Relaxed crystal structures

Ba2Mn2F11 (P32), relaxed in r2SCAN+U:
{"group": "P3_2", "cell": {"a": 7.483, "c": 13.639}, "sites": [["Ba", "3a", 0.033, 0.1824, 0], ["Ba", "3a", 0.0818, 0.4765, 0.5084], ["Mn", "3a", 0.133, 0.7345, 0.092], ["Mn", "3a", 0.4445, 0.1606, 0.5871], ["F", "3a", 0.053, 0.25, 0.6619], ["F", "3a", -0.0123, 0.757, 0.505], ["F", "3a", 0.0238, 0.2505, 0.328], ["F", "3a", 0.2194, 0.1723, 0.8274], ["F", "3a", 0.1518, 0.4783, 0.8596], ["F", "3a", 0.3074, 0.6683, 0.0285], ["F", "3a", 0.4748, 0.368, 0.6718], ["F", "3a", 0.2853, 0.2142, 0.5056], ["F", "3a", 0.5476, 0.5894, 0.834], ["F", "3a", 0.5999, 0.0959, 0.6646], ["F", "3a", 0.6573, 0.3283, 0.1912]]}

Ba3MnAsF5 (P63mc), relaxed in r2SCAN+U:
{"group": "P6_3mc", "cell": {"a": 4.403, "c": 25.759}, "sites": [["Ba", "2a", 0, 0, 0], ["Ba", "2b", "1/3", "2/3", 0.1383], ["Ba", "2b", "1/3", "2/3", 0.7773], ["Mn", "2b", "1/3", "2/3", 0.3865], ["As", "2a", 0, 0, 0.3633], ["F", "2b", "1/3", "2/3", 0.0349], ["F", "2a", 0, 0, 0.1044], ["F", "2b", "1/3", "2/3", 0.6734], ["F", "2b", "1/3", "2/3", 0.2424], ["F", "2b", "1/3", "2/3", 0.4693]]}

Sr3MnAsF5 (P63mc), relaxed in r2SCAN+U:
{"group": "P6_3mc", "cell": {"a": 4.199, "c": 24.203}, "sites": [["Sr", "2a", 0, 0, 0], ["Sr", "2b", "1/3", "2/3", 0.135], ["Sr", "2b", "1/3", "2/3", 0.7716], ["Mn", "2b", "1/3", "2/3", 0.3847], ["As", "2a", 0, 0, 0.357], ["F", "2b", "1/3", "2/3", 0.0332], ["F", "2a", 0, 0, 0.1027], ["F", "2b", "1/3", "2/3", 0.6688], ["F", "2b", "1/3", "2/3", 0.2375], ["F", "2b", "1/3", "2/3", 0.4729]]}

Ca3MnAsF5 (P63mc), relaxed in r2SCAN+U:
{"group": "P6_3mc", "cell": {"a": 4.013, "c": 23.02}, "sites": [["Ca", "2a", 0, 0, 0], ["Ca", "2b", "1/3", "2/3", 0.1311], ["Ca", "2b", "1/3", "2/3", 0.7641], ["Mn", "2b", "1/3", "2/3", 0.3816], ["As", "2a", 0, 0, 0.3469], ["F", "2b", "1/3", "2/3", 0.0312], ["F", "2a", 0, 0, 0.0993], ["F", "2b", "1/3", "2/3", 0.6628], ["F", "2b", "1/3", "2/3", 0.2304], ["F", "2b", "1/3", "2/3", 0.4741]]}

Ca3MnAsF5 (R-3m), relaxed in r2SCAN+U:
{"group": "R-3m", "cell": {"a": 4.025, "c": 68.387}, "sites": [["Ca", "3a", 0, 0, 0], ["Ca", "3b", 0, 0, 0.5], ["Ca", "6c", 0, 0, 0.7453], ["Ca", "6c", 0, 0, 0.1226], ["Mn", "6c", 0, 0, 0.3724], ["As", "6c", 0, 0, 0.6943], ["F", "6c", 0, 0, 0.4034], ["F", "6c", 0, 0, 0.0891], ["F", "6c", 0, 0, 0.7787], ["F", "6c", 0, 0, 0.4664], ["F", "6c", 0, 0, 0.1562]]}

SrCa5Mn2As2F10 (R-3m), relaxed in r2SCAN+U:
{"group": "R-3m", "cell": {"a": 4.056, "c": 68.9}, "sites": [["Sr", "3a", 0, 0, 0], ["Ca", "3b", 0, 0, 0.5], ["Ca", "6c", 0, 0, 0.7465], ["Ca", "6c", 0, 0, 0.1232], ["Mn", "6c", 0, 0, 0.3743], ["As", "6c", 0, 0, 0.6967], ["F", "6c", 0, 0, 0.405], ["F", "6c", 0, 0, 0.0901], ["F", "6c", 0, 0, 0.7796], ["F", "6c", 0, 0, 0.4667], ["F", "6c", 0, 0, 0.1565]]}

Ca5MgMn2As2F10 (R-3m), relaxed in r2SCAN+U:
{"group": "R-3m", "cell": {"a": 3.982, "c": 67.873}, "sites": [["Mg", "3a", 0, 0, 0], ["Ca", "3b", 0, 0, 0.5], ["Ca", "6c", 0, 0, 0.7438], ["Ca", "6c", 0, 0, 0.1218], ["Mn", "6c", 0, 0, 0.3698], ["As", "6c", 0, 0, 0.6908], ["F", "6c", 0, 0, 0.4014], ["F", "6c", 0, 0, 0.088], ["F", "6c", 0, 0, 0.7777], ["F", "6c", 0, 0, 0.4659], ["F", "6c", 0, 0, 0.1559]]}

SrCa2MnAsF5 (P63mc), relaxed in r2SCAN+U:
{"group": "P6_3mc", "cell": {"a": 4.088, "c": 23.406}, "sites": [["Sr", "2a", 0, 0, 0], ["Ca", "2b", "1/3", "2/3", 0.1349], ["Ca", "2b", "1/3", "2/3", 0.7639], ["Mn", "2b", "1/3", "2/3", 0.377], ["As", "2a", 0, 0, 0.3452], ["F", "2b", "1/3", "2/3", 0.0364], ["F", "2a", 0, 0, 0.1055], ["F", "2b", "1/3", "2/3", 0.6655], ["F", "2b", "1/3", "2/3", 0.2318], ["F", "2b", "1/3", "2/3", 0.4691]]}

Sr3MnSbF5 (P63mc), relaxed in r2SCAN+U:
{"group": "P6_3mc", "cell": {"a": 4.309, "c": 24.531}, "sites": [["Sr", "2a", 0, 0, 0], ["Sr", "2b", "1/3", "2/3", 0.1304], ["Sr", "2b", "1/3", "2/3", 0.7626], ["Mn", "2b", "1/3", "2/3", 0.389], ["Sb", "2a", 0, 0, 0.3526], ["F", "2b", "1/3", "2/3", 0.0309], ["F", "2a", 0, 0, 0.1003], ["F", "2b", "1/3", "2/3", 0.6622], ["F", "2b", "1/3", "2/3", 0.2304], ["F", "2b", "1/3", "2/3", 0.4756]]}

Ca3MnAsF5 (P-3m1), relaxed in r2SCAN+U:
{"group": "P-3m1", "cell": {"a": 4.016, "c": 22.985}, "sites": [["Ca", "2d", "1/3", "2/3", 0.0674], ["Ca", "2c", 0, 0, 0.3032], ["Ca", "2d", "1/3", "2/3", 0.4343], ["Mn", "2d", "1/3", "2/3", 0.815], ["As", "2c", 0, 0, 0.1505], ["F", "2d", "1/3", "2/3", 0.9669], ["F", "2d", "1/3", "2/3", 0.7223], ["F", "2d", "1/3", "2/3", 0.3346], ["F", "2c", 0, 0, 0.4028], ["F", "2d", "1/3", "2/3", 0.5345]]}

Yb3MnAsF5 (P63mc), relaxed in r2SCAN+U:
{"group": "P6_3mc", "cell": {"a": 4.055, "c": 22.928}, "sites": [["Yb", "2a", 0, 0, 0], ["Yb", "2b", "1/3", "2/3", 0.1361], ["Yb", "2b", "1/3", "2/3", 0.7728], ["Mn", "2b", "1/3", "2/3", 0.3861], ["As", "2a", 0, 0, 0.3529], ["F", "2b", "1/3", "2/3", 0.0345], ["F", "2a", 0, 0, 0.1035], ["F", "2b", "1/3", "2/3", 0.6685], ["F", "2b", "1/3", "2/3", 0.2372], ["F", "2b", "1/3", "2/3", 0.4797]]}

SrMnAsF (P4/nmm), relaxed in r2SCAN+U:
{"group": "P4/nmm", "origin": 2, "cell": {"a": 4.18, "c": 9.128}, "sites": [["Sr", "2c", 0.25, 0.25, 0.3515], ["Mn", "2a", 0.75, 0.25, 0], ["As", "2c", 0.25, 0.25, 0.8302], ["F", "2b", 0.75, 0.25, 0.5]]}

Sr2LaMnGeF5 (P63mc), relaxed in r2SCAN+U:
{"group": "P6_3mc", "cell": {"a": 4.229, "c": 23.928}, "sites": [["Sr", "2a", 0, 0, 0], ["Sr", "2b", "1/3", "2/3", 0.1362], ["La", "2b", "1/3", "2/3", 0.7798], ["Mn", "2b", "1/3", "2/3", 0.3863], ["Ge", "2a", 0, 0, 0.3542], ["F", "2b", "1/3", "2/3", 0.0347], ["F", "2a", 0, 0, 0.1055], ["F", "2b", "1/3", "2/3", 0.6738], ["F", "2b", "1/3", "2/3", 0.2386], ["F", "2b", "1/3", "2/3", 0.4755]]}

Sr3MnAsF5 (P63mc), relaxed in HSE06:
{"group": "P6_3mc", "cell": {"a": 4.209, "c": 24.288}, "sites": [["Sr", "2a", 0, 0, 0], ["Sr", "2b", "1/3", "2/3", 0.1352], ["Sr", "2b", "1/3", "2/3", 0.7719], ["Mn", "2b", "1/3", "2/3", 0.3842], ["As", "2a", 0, 0, 0.3569], ["F", "2b", "1/3", "2/3", 0.0335], ["F", "2a", 0, 0, 0.1025], ["F", "2b", "1/3", "2/3", 0.6691], ["F", "2b", "1/3", "2/3", 0.2375], ["F", "2b", "1/3", "2/3", 0.472]]}

Sr3MnAsF5 (P4/nmm), relaxed in r2SCAN+U:
{"group": "P4/nmm", "origin": 2, "cell": {"a": 4.126, "c": 20.763}, "sites": [["Sr", "2c", 0.25, 0.25, 0.1559], ["Sr", "2c", 0.25, 0.25, 0.4307], ["Sr", "2c", 0.25, 0.25, 0.7081], ["Mn", "2a", 0.75, 0.25, 0], ["As", "2c", 0.25, 0.25, 0.9244], ["F", "2b", 0.75, 0.25, 0.5], ["F", "4f", 0.75, 0.25, 0.2233], ["F", "4f", 0.75, 0.25, 0.3613]]}

Sr3MnAsF5 (R-3m), relaxed in r2SCAN+U:
{"group": "R-3m", "cell": {"a": 4.176, "c": 72.061}, "sites": [["Sr", "6c", 0, 0, 0.0522], ["Sr", "6c", 0, 0, 0.4316], ["Sr", "6c", 0, 0, 0.8105], ["Mn", "6c", 0, 0, 0.3452], ["As", "6c", 0, 0, 0.6909], ["F", "6c", 0, 0, 0.3972], ["F", "6c", 0, 0, 0.0869], ["F", "6c", 0, 0, 0.776], ["F", "6c", 0, 0, 0.4661], ["F", "6c", 0, 0, 0.1549]]}

Sr3MnAsF5 (R-3m), relaxed in r2SCAN+U:
{"group": "R-3m", "cell": {"a": 4.204, "c": 72.274}, "sites": [["Sr", "3a", 0, 0, 0], ["Sr", "3b", 0, 0, 0.5], ["Sr", "6c", 0, 0, 0.7429], ["Sr", "6c", 0, 0, 0.1214], ["Mn", "6c", 0, 0, 0.3709], ["As", "6c", 0, 0, 0.695], ["F", "6c", 0, 0, 0.4003], ["F", "6c", 0, 0, 0.0872], ["F", "6c", 0, 0, 0.7772], ["F", "6c", 0, 0, 0.4657], ["F", "6c", 0, 0, 0.1558]]}
